Relaxed structures from a DFT study of La in place of Hf at the 180° domain wall on (100) in polar orthorhombic (Pca21) HfO2

They can include metastable forms and reference structures, such as a clean host or a free molecule. Learned potentials proposed many of the starting structures, and made any amorphous part.

The defect with the wall at one place (Hf63LaO128, charge -1), relaxed in r2SCAN+rVV10:
192
Lattice="5.0433 5.0175 0 -5.0433 5.0175 0 0.0001 -0.3324 41.897" pbc="T T T"
O -1.269 3.902 0.135
O 3.774 3.902 0.135
O -3.83 6.086 0.53
O 1.213 6.085 0.53
Hf -0.204 2.418 1.147
Hf -0.203 7.435 1.147
Hf -2.681 4.731 1.486
Hf 2.362 4.731 1.486
O -1.015 5.819 2.116
O 4.029 5.819 2.116
O 1.088 3.363 2.516
O 1.088 8.38 2.517
O -1.443 3.388 2.734
O -1.443 8.405 2.735
O -3.462 5.738 3.221
O 1.581 5.738 3.221
Hf -0.191 4.742 3.764
Hf -0.191 9.76 3.764
Hf 2.342 2.38 4.095
Hf 2.342 7.398 4.095
O -0.905 1.392 4.664
O -0.905 6.41 4.664
O 1.081 3.744 5.142
O 1.081 8.762 5.142
O -1.438 3.749 5.335
O 3.606 3.749 5.335
O -3.408 6.405 5.847
O 1.635 6.405 5.847
Hf -0.184 2.375 6.381
Hf -0.184 7.393 6.381
Hf -2.701 4.712 6.71
Hf 2.342 4.712 6.71
O -0.879 5.691 7.248
O 4.165 5.691 7.248
O 1.092 3.333 7.76
O 1.092 8.351 7.76
O -1.433 3.333 7.942
O -1.433 8.351 7.942
O -3.404 5.683 8.456
O 1.639 5.683 8.456
Hf -0.174 4.688 8.993
Hf -0.174 9.706 8.993
Hf 2.345 2.357 9.323
Hf 2.345 7.375 9.323
O -0.886 1.356 9.856
O -0.887 6.373 9.856
O 1.088 3.711 10.369
O 1.088 8.729 10.368
O -1.429 3.704 10.563
O 3.614 3.704 10.563
O -3.414 6.362 11.04
O 1.63 6.361 11.04
Hf -0.174 2.32 11.609
Hf -0.174 7.337 11.609
Hf -2.704 4.684 11.939
Hf 2.339 4.684 11.939
O -0.927 5.672 12.49
O 4.116 5.672 12.49
O 1.098 3.305 12.964
O 1.098 8.322 12.963
O -1.422 3.288 13.189
O -1.422 8.305 13.188
O -3.527 5.727 13.587
O 1.516 5.727 13.587
Hf -0.138 4.631 14.224
Hf -0.138 9.648 14.223
Hf 2.344 2.308 14.554
Hf 2.345 7.324 14.553
O -1.301 5.96 15.184
O 3.742 5.958 15.184
O -3.781 3.765 15.563
O 1.262 3.766 15.567
O -1.238 3.5 15.793
O -1.238 8.517 15.792
O 1.32 1.301 16.16
O 1.321 6.318 16.16
Hf -2.318 4.956 16.836
Hf 2.726 4.955 16.836
Hf 0.169 2.631 17.166
Hf 0.167 7.646 17.163
O -1.495 1.545 17.757
O -1.497 6.562 17.759
O -3.596 3.979 18.164
O 1.449 3.982 18.174
O -1.07 3.96 18.396
O 3.973 3.959 18.391
O 0.955 1.59 18.855
O 0.953 6.606 18.857
Hf -2.312 2.585 19.45
Hf 2.733 2.585 19.451
Hf -4.846 4.946 19.777
Hf 0.199 4.949 19.785
O -1.604 5.92 20.311
O 3.432 5.914 20.308
O -3.591 3.563 20.777
O 1.455 3.559 20.804
O -1.061 3.557 20.993
O -1.061 8.569 20.985
O 0.909 0.909 21.488
O 0.913 5.912 21.505
Hf -2.331 4.904 22.061
Hf 2.727 4.905 22.064
Hf 0.196 2.58 22.4
Hf 0.186 7.583 22.408
O -1.616 1.589 22.891
O -1.626 6.592 22.914
O -3.608 3.933 23.371
O 1.452 3.947 23.442
O -1.083 3.939 23.605
O 3.969 3.95 23.57
O 0.909 1.576 24.11
O 0.868 6.6 24.162
Hf -2.337 2.583 24.665
Hf 2.735 2.562 24.685
Hf 0.205 4.832 25.041
Hf -4.894 4.949 24.999
O 3.411 5.959 25.535
O -1.548 5.952 25.629
O -3.539 3.661 25.934
O 1.422 3.346 26.075
O -1.162 8.661 26.11
O -1.078 3.537 26.254
O 0.984 5.629 26.719
O 0.757 0.782 26.842
Hf -2.402 4.864 27.337
Hf 2.728 4.863 27.334
La 0.155 7.48 27.59
Hf 0.165 2.546 27.671
O -1.745 1.606 28.168
O -1.966 6.575 28.244
O 1.421 3.899 28.729
O -1.075 3.938 28.883
O -3.555 4.027 28.873
O 3.872 3.965 28.993
O 0.695 1.626 29.524
O 0.94 6.508 29.603
Hf -2.335 2.543 29.975
Hf 2.628 2.536 29.979
Hf 0.166 4.846 30.32
Hf -4.885 4.859 30.323
O -1.669 5.847 30.85
O 3.372 5.867 30.901
O -3.614 3.465 31.423
O 1.418 3.493 31.401
O -1.096 3.485 31.558
O -1.1 8.504 31.57
O 0.875 0.816 32.103
O 0.826 5.794 32.158
Hf -2.352 4.849 32.583
Hf 2.684 4.858 32.591
Hf 0.167 2.513 32.931
Hf 0.171 7.531 32.924
O -1.65 1.523 33.493
O -1.663 6.541 33.482
O -3.607 3.876 34.015
O 1.435 3.86 34.014
O -1.092 3.876 34.177
O 3.95 3.874 34.183
O 0.862 1.52 34.711
O 0.867 6.545 34.722
Hf -2.346 2.496 35.209
Hf 2.697 2.491 35.203
Hf -4.86 4.823 35.537
Hf 0.186 4.827 35.535
O -1.64 5.815 36.102
O 3.402 5.818 36.105
O -3.604 3.455 36.62
O 1.439 3.455 36.615
O -1.081 3.455 36.802
O -1.081 8.472 36.804
O 0.899 0.788 37.293
O 0.896 5.802 37.296
Hf -2.341 4.826 37.82
Hf 2.702 4.825 37.82
Hf 0.194 2.466 38.151
Hf 0.194 7.483 38.153
O -1.579 1.463 38.735
O -1.58 6.481 38.735
O -3.597 3.814 39.215
O 1.446 3.813 39.214
O -1.085 3.843 39.429
O 3.958 3.843 39.43
O 1.011 1.39 39.844
O 1.012 6.407 39.844
Hf -2.358 2.469 40.432
Hf 2.685 2.469 40.433
Hf -4.838 4.783 40.77
Hf 0.206 4.783 40.77
O -1.218 1.112 41.429
O -1.217 6.129 41.428
O 1.268 3.301 41.812
O 1.268 8.318 41.812

The defect with the wall at one place (Hf63LaO128, charge -1), relaxed in r2SCAN+rVV10:
192
Lattice="5.0433 5.0175 0 -5.0433 5.0175 0 0.0001 -0.3324 41.897" pbc="T T T"
O -1.274 3.882 0.079
O 3.77 3.883 0.078
O -3.828 6.084 0.442
O 1.217 6.085 0.441
Hf -0.189 2.43 1.127
Hf -0.189 7.448 1.125
Hf -2.674 4.757 1.455
Hf 2.368 4.758 1.454
O -1.004 5.835 2.04
O 4.035 5.838 2.043
O 1.091 3.404 2.457
O 1.092 8.42 2.455
O -1.433 3.426 2.679
O -1.433 8.443 2.674
O -3.453 5.796 3.14
O 1.589 5.793 3.143
Hf -0.192 4.8 3.742
Hf -0.189 9.813 3.74
Hf 2.345 2.442 4.067
Hf 2.346 7.453 4.073
O -0.883 1.467 4.594
O -0.89 6.492 4.583
O 1.089 3.828 5.086
O 1.091 8.843 5.08
O -1.438 3.816 5.272
O 3.604 3.832 5.27
O -3.409 6.488 5.775
O 1.648 6.489 5.786
Hf -0.171 2.474 6.351
Hf -0.175 7.493 6.358
Hf -2.684 4.817 6.686
Hf 2.351 4.808 6.695
O -0.833 5.757 7.13
O 4.159 5.798 7.184
O 1.096 3.448 7.717
O 1.101 8.468 7.704
O -1.418 3.454 7.882
O -1.429 8.444 7.861
O -3.377 5.832 8.375
O 1.664 5.812 8.427
Hf -0.168 4.808 8.96
Hf 4.884 4.821 8.957
Hf 2.334 2.503 9.306
Hf 2.415 7.513 9.302
O -0.943 6.469 9.681
O -0.695 1.587 9.758
O -3.872 3.926 10.285
O 1.074 3.898 10.397
O 3.554 3.989 10.407
O -1.421 3.86 10.551
O 1.966 6.537 11.037
O -3.299 6.585 11.113
Hf -0.167 2.508 11.609
La -0.157 7.443 11.689
Hf -2.728 4.824 11.948
Hf 2.4 4.825 11.943
O -0.757 0.743 12.438
O -0.982 5.591 12.559
O 1.076 3.498 13.028
O -1.425 3.309 13.203
O 1.16 8.623 13.172
O 3.537 3.621 13.342
O -3.409 5.919 13.749
O 1.551 5.913 13.653
Hf -0.206 4.794 14.238
Hf 4.892 4.91 14.28
Hf 2.336 2.547 14.615
Hf 2.308 7.543 14.596
O -0.863 6.567 15.113
O -0.904 1.543 15.165
O -3.971 3.913 15.714
O 1.081 3.902 15.678
O -1.455 3.912 15.83
O 3.605 3.899 15.899
O 1.627 1.556 16.398
O 1.634 6.558 16.375
Hf -0.197 2.542 16.876
Hf -0.189 7.546 16.867
Hf -2.724 4.867 17.217
Hf 2.333 4.866 17.22
O -0.891 0.856 17.775
O -0.894 5.859 17.758
O 1.062 3.514 18.293
O 1.062 8.525 18.301
O -1.455 3.51 18.453
O 3.59 3.514 18.478
O -3.404 5.861 19.001
O 1.633 5.866 18.999
Hf -0.2 4.897 19.486
Hf 4.845 4.894 19.493
Hf -2.724 2.558 19.827
Hf 2.32 2.557 19.828
O -0.892 1.578 20.379
O -0.89 6.595 20.377
O -3.977 3.936 20.904
O 1.065 3.937 20.899
O -1.457 3.939 21.068
O 3.587 3.937 21.078
O 1.623 1.592 21.602
O 1.624 6.61 21.6
Hf -0.198 2.58 22.103
Hf -0.197 7.596 22.106
Hf -2.725 4.908 22.437
Hf 2.318 4.908 22.437
O -0.911 0.897 22.994
O -0.911 5.913 22.992
O 1.059 3.558 23.505
O 1.059 8.575 23.506
O -1.457 3.56 23.695
O 3.586 3.561 23.698
O -3.437 5.919 24.182
O 1.605 5.92 24.181
Hf -0.202 4.948 24.721
Hf 4.842 4.949 24.721
Hf -2.734 2.586 25.052
Hf 2.309 2.585 25.052
O -0.955 1.594 25.631
O -0.955 6.611 25.631
O -3.975 3.962 26.099
O 1.068 3.962 26.099
O -1.451 3.982 26.321
O 3.592 3.982 26.322
O 1.491 1.545 26.73
O 1.492 6.563 26.73
Hf -0.17 2.633 27.337
Hf -0.17 7.651 27.337
Hf -2.729 4.958 27.666
Hf 2.315 4.958 27.666
O -1.326 1.304 28.327
O -1.326 6.322 28.327
O 1.233 3.502 28.698
O 1.233 8.519 28.699
O -1.267 3.768 28.927
O 3.776 3.768 28.927
O -3.747 5.962 29.302
O 1.296 5.963 29.302
Hf -2.349 2.31 29.949
Hf -2.349 7.328 29.949
Hf 0.135 4.635 30.277
Hf 0.135 9.652 30.277
O -1.52 5.729 30.901
O 3.523 5.729 30.901
O 1.417 3.289 31.302
O 1.417 8.306 31.302
O -1.103 3.31 31.531
O -1.103 8.327 31.531
O -4.118 5.677 31.995
O 0.925 5.677 31.994
Hf -2.344 4.687 32.564
Hf 2.7 4.687 32.564
Hf 0.169 2.32 32.892
Hf 0.169 7.337 32.892
O -1.63 6.361 33.454
O 3.413 6.361 33.454
O -3.621 3.707 33.925
O 1.422 3.707 33.925
O -1.095 3.709 34.13
O 3.948 3.709 34.13
O 0.891 1.353 34.625
O 0.891 6.37 34.625
Hf -2.351 2.362 35.183
Hf -2.351 7.379 35.183
Hf -4.873 4.69 35.507
Hf 0.17 4.69 35.507
O -1.631 5.697 36.045
O 3.413 5.697 36.045
O -3.615 3.34 36.545
O 1.428 3.34 36.545
O -1.097 3.346 36.75
O -1.097 8.363 36.75
O 0.896 0.692 37.216
O 0.896 5.71 37.216
Hf -2.349 4.732 37.798
Hf 2.695 4.732 37.798
Hf 0.183 2.364 38.126
Hf 0.183 7.382 38.126
O -1.59 1.375 38.675
O -1.59 6.393 38.675
O -3.617 3.742 39.145
O 1.426 3.742 39.145
O -1.097 3.761 39.374
O 3.946 3.762 39.373
O 1.012 1.32 39.766
O 1.012 6.337 39.766
Hf -2.379 2.417 40.413
Hf 2.665 2.417 40.413
Hf -4.86 4.742 40.741
Hf 0.183 4.742 40.741
O -1.209 1.093 41.368
O -1.21 6.11 41.368
O 1.269 3.286 41.75
O 1.269 8.303 41.749

The defect with the wall at one place (Hf63LaO128, charge -1), relaxed in r2SCAN+rVV10:
192
Lattice="5.0433 5.0175 0 -5.0433 5.0175 0 0.0001 -0.3324 41.897" pbc="T T T"
O -1.265 3.9 0.116
O 3.778 3.899 0.116
O -3.825 6.085 0.507
O 1.218 6.085 0.507
Hf -0.201 2.415 1.137
Hf -0.201 7.433 1.137
Hf -2.68 4.729 1.475
Hf 2.363 4.729 1.475
O -1.011 5.814 2.092
O 4.032 5.814 2.092
O 1.089 3.359 2.496
O 1.089 8.376 2.496
O -1.442 3.386 2.715
O -1.442 8.403 2.715
O -3.462 5.736 3.198
O 1.581 5.736 3.198
Hf -0.19 4.737 3.755
Hf -0.19 9.755 3.755
Hf 2.343 2.376 4.086
Hf 2.343 7.394 4.086
O -0.903 1.39 4.641
O -0.903 6.407 4.641
O 1.082 3.741 5.122
O 1.082 8.759 5.121
O -1.437 3.744 5.316
O 3.606 3.744 5.315
O -3.408 6.4 5.824
O 1.635 6.4 5.824
Hf -0.184 2.371 6.372
Hf -0.184 7.389 6.372
Hf -2.701 4.708 6.701
Hf 2.342 4.708 6.701
O -0.877 5.685 7.226
O 4.165 5.686 7.226
O 1.092 3.327 7.741
O 1.093 8.345 7.74
O -1.433 3.33 7.923
O -1.433 8.347 7.923
O -3.405 5.68 8.434
O 1.638 5.68 8.434
Hf -0.174 4.682 8.985
Hf -0.174 9.7 8.985
Hf 2.345 2.352 9.315
Hf 2.347 7.368 9.315
O -0.884 1.353 9.835
O -0.887 6.369 9.834
O 1.089 8.724 10.347
O 1.089 3.707 10.351
O -1.428 3.697 10.546
O 3.614 3.699 10.544
O -3.414 6.355 11.018
O 1.629 6.353 11.018
Hf -0.173 2.314 11.602
Hf -0.174 7.331 11.599
Hf -2.703 4.68 11.931
Hf 2.339 4.679 11.932
O -0.924 5.664 12.469
O 4.115 5.666 12.468
O 1.098 3.298 12.95
O 1.1 8.315 12.938
O -1.421 3.282 13.174
O -1.422 8.298 13.167
O -3.527 5.724 13.565
O 1.513 5.722 13.57
Hf -0.138 4.622 14.219
Hf -0.135 9.635 14.213
Hf 2.345 2.302 14.547
Hf 2.348 7.314 14.545
O 3.743 5.944 15.165
O -1.3 5.952 15.166
O -3.78 3.756 15.528
O 1.264 3.765 15.558
O -1.235 3.49 15.783
O -1.238 8.499 15.772
O 1.319 1.3 16.139
O 1.333 6.313 16.153
Hf -2.328 4.946 16.826
Hf 2.737 4.944 16.827
Hf 0.175 2.627 17.164
Hf 0.164 7.624 17.162
O -1.474 1.528 17.748
O -1.498 6.537 17.763
O -3.612 3.969 18.102
O 1.447 3.987 18.176
O -1.083 3.952 18.39
O 3.972 3.962 18.352
O 0.984 1.582 18.835
O 0.935 6.606 18.881
Hf -2.332 2.607 19.433
Hf 2.751 2.587 19.452
Hf 0.207 4.878 19.802
Hf -4.897 5.004 19.756
O 3.452 6.022 20.341
O -1.51 6.011 20.43
O -3.541 3.705 20.68
O 1.415 3.387 20.819
O -1.161 8.709 20.883
O -1.078 3.589 21.033
O 1.017 5.692 21.455
O 0.779 0.83 21.598
Hf -2.402 4.904 22.105
Hf 2.736 4.905 22.105
Hf 0.164 2.586 22.433
La 0.153 7.515 22.353
O -1.734 1.643 22.946
O -1.957 6.609 23.021
O 1.419 3.938 23.486
O -3.556 4.063 23.637
O -1.075 3.976 23.655
O 3.873 4.003 23.762
O 0.698 1.664 24.289
O 0.942 6.544 24.366
Hf -2.335 2.582 24.744
Hf 2.628 2.573 24.746
Hf -4.885 4.899 25.089
Hf 0.163 4.885 25.088
O -1.67 5.886 25.621
O 3.373 5.905 25.669
O -3.616 3.505 26.19
O 1.416 3.533 26.167
O -1.097 3.523 26.325
O -1.101 8.542 26.336
O 0.872 0.854 26.874
O 0.823 5.833 26.927
Hf -2.353 4.887 27.351
Hf 2.683 4.896 27.357
Hf 0.164 2.553 27.699
Hf 0.167 7.572 27.691
O -1.671 6.584 28.246
O -1.657 1.565 28.257
O -3.609 3.914 28.786
O 1.432 3.899 28.784
O -1.093 3.918 28.938
O 3.949 3.916 28.943
O 0.849 1.561 29.486
O 0.854 6.586 29.498
Hf -2.349 2.534 29.972
Hf 2.694 2.529 29.966
Hf -4.867 4.862 30.306
Hf 0.178 4.866 30.304
O -1.663 5.839 30.855
O 3.379 5.842 30.858
O -3.611 3.487 31.393
O 1.433 3.487 31.388
O -1.086 3.482 31.547
O -1.087 8.499 31.549
O 0.866 0.81 32.092
O 0.863 5.825 32.095
Hf -2.345 4.848 32.58
Hf 2.697 4.847 32.579
Hf 0.18 2.516 32.917
Hf 0.18 7.534 32.918
O -1.647 1.523 33.464
O -1.647 6.541 33.464
O -3.601 3.871 33.995
O 1.442 3.87 33.995
O -1.085 3.873 34.161
O 3.958 3.873 34.162
O 0.874 1.52 34.69
O 0.875 6.537 34.691
Hf -2.337 2.491 35.195
Hf 2.705 2.491 35.195
Hf -4.852 4.825 35.527
Hf 0.191 4.825 35.527
O -1.633 5.814 36.081
O 3.41 5.815 36.081
O -3.598 3.452 36.597
O 1.446 3.452 36.596
O -1.075 3.455 36.783
O -1.075 8.472 36.783
O 0.906 0.787 37.271
O 0.906 5.804 37.271
Hf -2.335 4.822 37.81
Hf 2.708 4.822 37.81
Hf 0.199 2.462 38.142
Hf 0.199 7.48 38.142
O -1.575 1.462 38.711
O -1.575 6.48 38.711
O -3.593 3.813 39.194
O 1.451 3.813 39.194
O -1.081 3.84 39.41
O 3.962 3.84 39.41
O 1.017 1.387 39.82
O 1.017 6.404 39.82
Hf -2.355 2.468 40.422
Hf 2.689 2.468 40.422
Hf -4.834 4.782 40.76
Hf 0.21 4.782 40.76
O -1.212 1.111 41.404
O -1.212 6.129 41.404
O 1.272 3.299 41.791
O 1.272 8.316 41.791

The defect with the wall at one place (Hf63LaO128, charge -1), relaxed in r2SCAN+rVV10:
192
Lattice="5.0433 5.0175 0 -5.0433 5.0175 0 0.0001 -0.3324 41.897" pbc="T T T"
O -1.271 3.897 0.117
O 3.773 3.897 0.117
O -3.832 6.091 0.495
O 1.211 6.091 0.495
Hf -0.189 2.438 1.141
Hf -0.19 7.456 1.141
Hf -2.672 4.762 1.471
Hf 2.371 4.762 1.471
O -1.013 5.852 2.091
O 4.031 5.852 2.091
O 1.089 3.413 2.495
O 1.09 8.431 2.495
O -1.435 3.433 2.717
O -1.434 8.45 2.717
O -3.457 5.8 3.19
O 1.586 5.8 3.19
Hf -0.192 4.809 3.754
Hf 4.851 4.809 3.754
Hf 2.34 2.446 4.085
Hf 2.34 7.463 4.085
O -0.896 1.473 4.638
O -0.897 6.491 4.638
O 1.086 3.832 5.12
O 1.086 8.849 5.12
O -1.441 3.836 5.311
O 3.602 3.836 5.311
O -3.411 6.498 5.825
O 1.632 6.498 5.825
Hf -0.182 2.484 6.369
Hf -0.182 7.501 6.369
Hf -2.699 4.812 6.7
Hf 2.344 4.812 6.7
O -0.879 5.802 7.218
O 4.163 5.802 7.218
O 1.086 3.454 7.742
O 1.086 8.472 7.742
O -1.434 3.456 7.916
O -1.434 8.473 7.915
O -3.394 5.812 8.437
O 1.649 5.812 8.437
Hf -0.181 4.835 8.979
Hf 4.863 4.835 8.978
Hf 2.342 2.494 9.314
Hf 2.343 7.512 9.314
O -0.87 1.522 9.821
O -0.872 6.538 9.82
O -3.954 3.878 10.348
O 1.089 3.878 10.35
O -1.435 3.872 10.524
O 3.608 3.873 10.522
O -3.402 6.543 11.04
O 1.642 6.542 11.039
Hf -0.176 2.521 11.594
Hf -0.176 7.539 11.592
Hf 2.343 4.848 11.923
Hf -2.699 4.851 11.925
O -0.887 0.829 12.432
O -0.882 5.845 12.432
O 1.086 8.51 12.95
O 1.085 3.491 12.957
O -1.432 3.504 13.147
O 3.609 3.498 13.143
O -3.415 5.864 13.622
O 1.627 5.861 13.62
Hf -0.176 4.884 14.208
Hf 4.865 4.883 14.206
Hf 2.335 2.521 14.542
Hf 2.337 7.535 14.538
O -0.921 1.539 15.067
O -0.933 6.547 15.066
O -3.947 3.9 15.532
O 1.094 3.901 15.555
O -1.425 3.916 15.777
O 3.615 3.919 15.762
O 1.51 1.475 16.184
O 1.522 6.494 16.169
Hf -0.145 2.58 16.82
Hf -0.143 7.598 16.814
Hf -2.697 4.898 17.156
Hf 2.339 4.898 17.164
O -1.27 1.227 17.775
O -1.284 6.256 17.776
O 1.244 8.455 18.109
O 1.26 3.418 18.159
O -1.252 3.701 18.396
O 3.8 3.717 18.36
O -3.652 5.871 18.795
O 1.334 5.875 18.757
Hf -2.34 2.259 19.43
Hf -2.279 7.262 19.447
Hf 0.125 9.653 19.747
Hf 0.191 4.481 19.794
O 3.613 5.796 20.4
O -1.378 5.748 20.476
O 1.485 8.351 20.668
O 1.356 2.989 20.756
O -1.191 8.403 20.906
O -1.096 3.301 21.069
O 1.118 5.4 21.356
O -4.224 5.505 21.602
Hf -2.406 4.602 22.109
Hf 2.777 4.635 22.126
La 0.148 7.161 22.343
Hf 0.167 2.256 22.416
O -1.946 6.295 23.043
O 3.338 6.364 22.978
O 1.428 3.644 23.439
O -3.553 3.757 23.631
O -1.059 3.683 23.672
O 3.891 3.704 23.77
O 0.72 1.381 24.285
O 0.973 6.25 24.355
Hf -2.414 7.324 24.743
Hf -2.327 2.327 24.755
Hf 0.164 4.614 25.088
Hf 0.166 9.643 25.09
O -1.651 5.637 25.627
O 3.396 5.653 25.672
O 1.424 3.292 26.158
O 1.435 8.279 26.194
O -1.096 3.279 26.337
O -1.098 8.298 26.345
O -4.163 5.639 26.872
O 0.828 5.602 26.926
Hf -2.345 4.666 27.358
Hf 2.691 4.673 27.358
Hf 0.172 2.32 27.702
Hf 0.173 7.341 27.696
O -1.67 6.368 28.254
O 3.387 6.367 28.262
O -3.61 3.708 28.787
O 1.431 3.691 28.78
O -1.087 3.71 28.941
O 3.953 3.71 28.947
O 0.857 1.361 29.49
O 0.863 6.386 29.501
Hf -2.349 2.348 29.975
Hf -2.349 7.362 29.97
Hf -4.869 4.669 30.309
Hf 0.176 4.674 30.306
O -1.655 5.663 30.857
O 3.387 5.666 30.861
O 1.436 3.32 31.39
O 1.437 8.336 31.396
O -1.089 3.314 31.552
O -1.089 8.331 31.554
O 0.864 0.651 32.093
O 0.86 5.665 32.096
Hf -2.343 4.7 32.583
Hf 2.699 4.7 32.583
Hf 0.181 2.361 32.92
Hf 0.181 7.379 32.921
O -1.654 1.384 33.469
O -1.654 6.402 33.469
O -3.608 3.741 33.996
O 1.435 3.739 33.995
O -1.086 3.743 34.163
O 3.957 3.742 34.163
O 0.876 1.396 34.693
O 0.876 6.414 34.694
Hf -2.344 2.382 35.197
Hf -2.345 7.399 35.197
Hf -4.86 4.71 35.53
Hf 0.184 4.71 35.529
O -1.632 5.714 36.083
O 3.411 5.714 36.083
O -3.6 3.359 36.598
O 1.443 3.359 36.598
O -1.084 3.362 36.786
O -1.084 8.379 36.786
O 0.896 0.702 37.272
O 0.896 5.719 37.273
Hf -2.339 4.749 37.813
Hf 2.704 4.749 37.813
Hf 0.194 2.386 38.144
Hf 0.194 7.404 38.144
O -1.585 1.394 38.72
O -1.586 6.412 38.72
O -3.607 3.762 39.191
O 1.436 3.762 39.191
O -1.088 3.782 39.411
O 3.955 3.782 39.411
O 1.012 1.345 39.82
O 1.012 6.362 39.82
Hf -2.369 2.431 40.428
Hf 2.675 2.431 40.428
Hf -4.852 4.755 40.758
Hf 0.191 4.755 40.758
O -1.212 1.101 41.416
O -1.212 6.119 41.416
O 1.272 3.298 41.79
O 1.272 8.315 41.79

The defect with the wall at one place (Hf63LaO128, charge -1), relaxed in r2SCAN+rVV10:
192
Lattice="5.0433 5.0175 0 -5.0433 5.0175 0 0.0001 -0.3324 41.897" pbc="T T T"
O -1.278 3.888 0.117
O 3.765 3.888 0.117
O -3.835 6.081 0.496
O 1.208 6.081 0.496
Hf -0.199 2.421 1.141
Hf -0.199 7.439 1.141
Hf -2.678 4.742 1.474
Hf 2.365 4.742 1.474
O -1.01 5.824 2.093
O 4.033 5.824 2.093
O 1.093 3.378 2.494
O 1.093 8.396 2.494
O -1.434 3.403 2.714
O -1.434 8.42 2.714
O -3.454 5.762 3.192
O 1.59 5.762 3.192
Hf -0.182 4.763 3.756
Hf -0.182 9.781 3.756
Hf 2.354 2.401 4.087
Hf 2.354 7.419 4.087
O -0.884 1.425 4.639
O -0.884 6.442 4.639
O 1.101 3.779 5.119
O 1.101 8.796 5.119
O -1.422 3.782 5.31
O 3.622 3.782 5.31
O -3.388 6.44 5.827
O 1.656 6.44 5.826
Hf -0.161 2.42 6.371
Hf -0.161 7.438 6.371
Hf -2.674 4.752 6.702
Hf 2.369 4.752 6.702
O -0.847 5.731 7.219
O 4.196 5.731 7.219
O 1.118 3.38 7.741
O 1.118 8.398 7.741
O -1.404 3.382 7.913
O -1.405 8.399 7.912
O -3.36 5.734 8.441
O 1.683 5.734 8.441
Hf -0.143 4.747 8.98
Hf -0.143 9.765 8.98
Hf 2.384 2.413 9.317
Hf 2.384 7.43 9.317
O -0.825 1.437 9.818
O -0.827 6.454 9.818
O 1.132 3.786 10.352
O 1.132 8.804 10.351
O -1.39 3.78 10.519
O 3.654 3.781 10.518
O -3.343 6.448 11.048
O 1.7 6.447 11.047
Hf -0.127 2.416 11.593
Hf -0.127 7.434 11.592
Hf -2.644 4.75 11.928
Hf 2.398 4.75 11.929
O -0.812 5.727 12.424
O 4.23 5.727 12.425
O 1.147 3.372 12.958
O 1.148 8.39 12.956
O -1.373 3.385 13.132
O -1.374 8.398 13.128
O -3.334 5.732 13.648
O 1.707 5.732 13.647
Hf -0.112 4.743 14.207
Hf -0.111 9.759 14.206
Hf 2.412 2.404 14.538
Hf 2.413 7.424 14.542
O -0.806 1.424 15.041
O -0.817 6.434 15.042
O -3.877 3.785 15.555
O 1.16 3.777 15.559
O 3.689 3.769 15.743
O -1.357 3.765 15.762
O -3.341 6.434 16.243
O 1.699 6.423 16.226
Hf -0.096 2.409 16.83
Hf -0.094 7.429 16.826
Hf 2.413 4.742 17.139
Hf -2.616 4.762 17.162
O -0.855 0.739 17.676
O -0.826 5.761 17.689
O 1.184 8.404 18.14
O 1.172 3.389 18.16
O -1.325 3.421 18.402
O -1.35 8.376 18.379
O -3.417 5.795 18.801
O 1.659 5.776 18.771
Hf -0.097 9.771 19.437
Hf -0.056 4.772 19.474
Hf 2.374 2.391 19.769
Hf 2.484 7.393 19.754
O -0.852 1.355 20.364
O -1.133 6.181 20.427
O -3.762 3.808 20.696
O 1.14 3.696 20.784
O 3.644 3.838 20.924
O -1.292 3.673 21.09
O 1.574 6.215 21.194
O 1.502 1.349 21.462
Hf -2.487 4.839 22.211
Hf -0.001 2.445 22.267
Hf 2.51 4.833 22.262
La 0.007 7.447 22.268
O -1.565 1.392 23.036
O -1.639 6.269 23.289
O 1.296 3.717 23.411
O -3.643 3.892 23.582
O -1.139 3.735 23.724
O 3.767 3.839 23.811
O 1.081 6.248 24.138
O 0.797 1.42 24.167
Hf -2.383 2.427 24.746
Hf 2.552 2.407 24.755
Hf -4.952 4.783 25.076
Hf 0.055 4.793 25.053
O -1.675 5.798 25.727
O 3.396 5.819 25.706
O 1.321 3.446 26.116
O 1.344 8.405 26.138
O -1.178 3.414 26.355
O -1.188 8.429 26.368
O 0.844 0.764 26.841
O 0.811 5.778 26.846
Hf -2.42 4.769 27.373
Hf 2.611 4.787 27.352
Hf 0.091 2.435 27.687
Hf 0.089 7.456 27.688
O -1.709 6.451 28.282
O 3.336 6.46 28.27
O -3.692 3.795 28.771
O 1.354 3.789 28.756
O -1.165 3.802 28.955
O 3.873 3.809 28.959
O 0.8 1.447 29.474
O 0.809 6.462 29.477
Hf -2.416 2.427 29.977
Hf 2.627 2.429 29.972
Hf -4.936 4.763 30.308
Hf 0.109 4.766 30.307
O -1.711 5.754 30.867
O 3.33 5.754 30.867
O 1.369 3.404 31.382
O 1.37 8.419 31.386
O -1.151 3.394 31.558
O -1.151 8.411 31.56
O 0.812 0.73 32.088
O 0.81 5.746 32.089
Hf -2.402 4.769 32.586
Hf 2.64 4.769 32.586
Hf 0.124 2.433 32.921
Hf 0.124 7.451 32.922
O -1.699 1.444 33.47
O -1.699 6.462 33.471
O -3.657 3.797 33.994
O 1.386 3.796 33.993
O -1.137 3.801 34.168
O 3.906 3.801 34.169
O 0.829 1.449 34.69
O 0.83 6.466 34.69
Hf -2.387 2.428 35.201
Hf 2.656 2.427 35.201
Hf -4.9 4.76 35.532
Hf 0.143 4.76 35.532
O -1.672 5.759 36.084
O 3.371 5.759 36.084
O -3.639 3.399 36.598
O 1.404 3.4 36.598
O -1.118 3.401 36.79
O -1.119 8.418 36.79
O 0.867 0.738 37.271
O 0.866 5.755 37.271
Hf -2.372 4.779 37.817
Hf 2.671 4.779 37.817
Hf 0.165 2.418 38.147
Hf 0.165 7.435 38.147
O -1.607 1.418 38.718
O -1.607 6.435 38.718
O -3.626 3.777 39.194
O 1.417 3.777 39.194
O -1.11 3.802 39.414
O 3.933 3.802 39.414
O 0.992 1.356 39.818
O 0.992 6.374 39.818
Hf -2.382 2.437 40.43
Hf 2.661 2.437 40.43
Hf -4.862 4.759 40.762
Hf 0.182 4.759 40.762
O -1.227 1.098 41.415
O -1.227 6.116 41.415
O 1.26 3.292 41.792
O 1.26 8.309 41.792
